Relaxed surfaces of Cu2ZnSiTeSe3 (P1)

Miller indices refer to the conventional cell with roughly a = 5.6 Å, b = 5.6 Å, c = 6.8 Å, alpha = 65.7°, beta = 65.7°, gamma = 90.0°. A slab's termination, or an adsorbate's site, needn't be the most stable one. Unless it was free, the lattice is the bulk crystal's, which may come from another functional.

A (023) slab (12 Cu, 18 Se, 6 Si, 6 Te and 6 Zn atoms), relaxed in r2SCAN+rVV10 with the first 16 atoms held:
48
Lattice="5.6096 0 0 0.167 15.8455 0 0 0 24.2381" pbc="T T F"
Se 4.246 6.12 11.039
Cu 5.624 8.091 11.048
Si 0.043 0.224 11.146
Se 4.307 2.078 11.127
Zn 0.177 11.952 11.116
Cu 5.541 4.122 11.244
Se 4.224 10.082 11.201
Te 4.342 14.082 11.174
Se 1.376 0.221 12.994
Cu 2.755 2.192 13.003
Zn 2.917 6.053 13.07
Te 1.472 8.183 13.129
Si 2.95 10.171 13.101
Se 1.604 12.025 13.082
Se 1.354 4.183 13.156
Cu 2.838 14.069 13.199
Te 4.232 10.069 6.679
Se 4.182 1.967 6.863
Se 4.181 14.001 6.899
Se 4.081 6.122 7.27
Cu 5.046 3.961 7.626
Cu 5.142 0.045 7.766
Zn 5.363 8.067 7.854
Si 4.754 12.138 8.016
Zn 3.08 1.985 8.937
Cu 3.155 10.363 9
Se 1.277 12.006 8.992
Cu 3.002 13.816 8.99
Se 1.366 0.077 9.248
Te 1.427 4.074 9.177
Si 2.843 6.139 9.184
Se 1.67 8.178 9.248
Zn 0.033 0.295 15.029
Se 4.308 10.023 14.951
Cu 0.148 11.929 15.039
Se 4.469 14.014 14.99
Te 4.163 2.338 15.1
Si 0.106 4.335 15.14
Se 4.357 6.206 15.07
Cu 0.361 8.051 15.404
Si 2.552 14.096 16.12
Cu 2.441 6.28 16.493
Zn 2.439 9.83 16.462
Cu 2.183 2.267 16.581
Se 1.46 0.094 17.018
Se 1.2 4.309 17.096
Te 1.5 12.17 17.224
Se 1.371 8.095 17.516

A (023) slab (18 Cu, 27 Se, 9 Si, 9 Te and 9 Zn atoms), relaxed in r2SCAN+rVV10 with the first 24 atoms held:
72
Lattice="5.6096 0 0 0.167 15.8455 0 0 0 30.1018" pbc="T T F"
Se 1.376 0.221 12.994
Cu 2.755 2.192 13.003
Zn 2.917 6.053 13.07
Te 1.472 8.183 13.129
Si 2.95 10.171 13.101
Se 1.604 12.025 13.082
Se 1.354 4.183 13.156
Cu 2.838 14.069 13.199
Se 4.283 10.168 14.948
Zn 0.048 0.155 15.025
Se 4.344 6.126 15.037
Cu 5.662 12.139 14.957
Te 4.212 2.284 15.084
Si 0.08 4.272 15.055
Se 4.261 14.13 15.11
Cu 5.578 8.17 15.153
Se 1.414 4.269 16.903
Cu 2.792 6.24 16.912
Se 1.474 0.227 16.991
Zn 2.954 10.101 16.979
Te 1.51 12.231 17.038
Si 2.987 14.218 17.01
Cu 2.708 2.271 17.108
Se 1.392 8.231 17.065
Te 4.257 10.109 6.654
Se 4.206 2.001 6.814
Se 4.193 14.034 6.864
Se 4.096 6.153 7.25
Cu 5.066 3.991 7.588
Cu 5.162 0.078 7.724
Zn 5.376 8.1 7.832
Si 4.777 12.18 7.99
Zn 3.103 2.017 8.887
Cu 3.137 10.391 8.949
Se 1.285 12.044 8.976
Cu 3.05 13.833 8.973
Te 1.448 4.102 9.134
Se 1.397 0.104 9.192
Si 2.868 6.164 9.169
Se 1.693 8.204 9.214
Se 4.267 6.138 11.03
Cu 5.645 8.132 10.982
Si 0.07 0.255 11.077
Se 4.273 2.095 11.094
Se 4.228 10.116 11.134
Zn 0.23 11.966 11.131
Cu 5.575 4.109 11.183
Te 4.331 14.071 11.174
Cu 5.535 0.39 18.873
Se 4.365 14.23 18.874
Se 4.126 2.355 19.025
Zn 0.129 4.212 18.997
Te 4.214 6.314 19.011
Si 0.175 8.261 19.006
Se 4.417 10.148 18.972
Cu 5.666 12.228 19.302
Se 1.489 8.132 20.878
Cu 2.972 9.999 20.932
Se 1.79 12.135 20.926
Zn 3.036 14.313 20.935
Te 1.354 0.483 20.958
Si 2.904 2.473 21.026
Se 1.547 4.346 20.981
Cu 3.161 6.193 21.314
Si 5.351 12.244 21.833
Cu 4.988 0.41 22.446
Cu 5.229 4.427 22.391
Zn 5.203 7.995 22.371
Se 4.495 14.068 22.876
Se 4.002 2.443 22.977
Te 4.341 10.355 23.083
Se 4.168 6.236 23.425
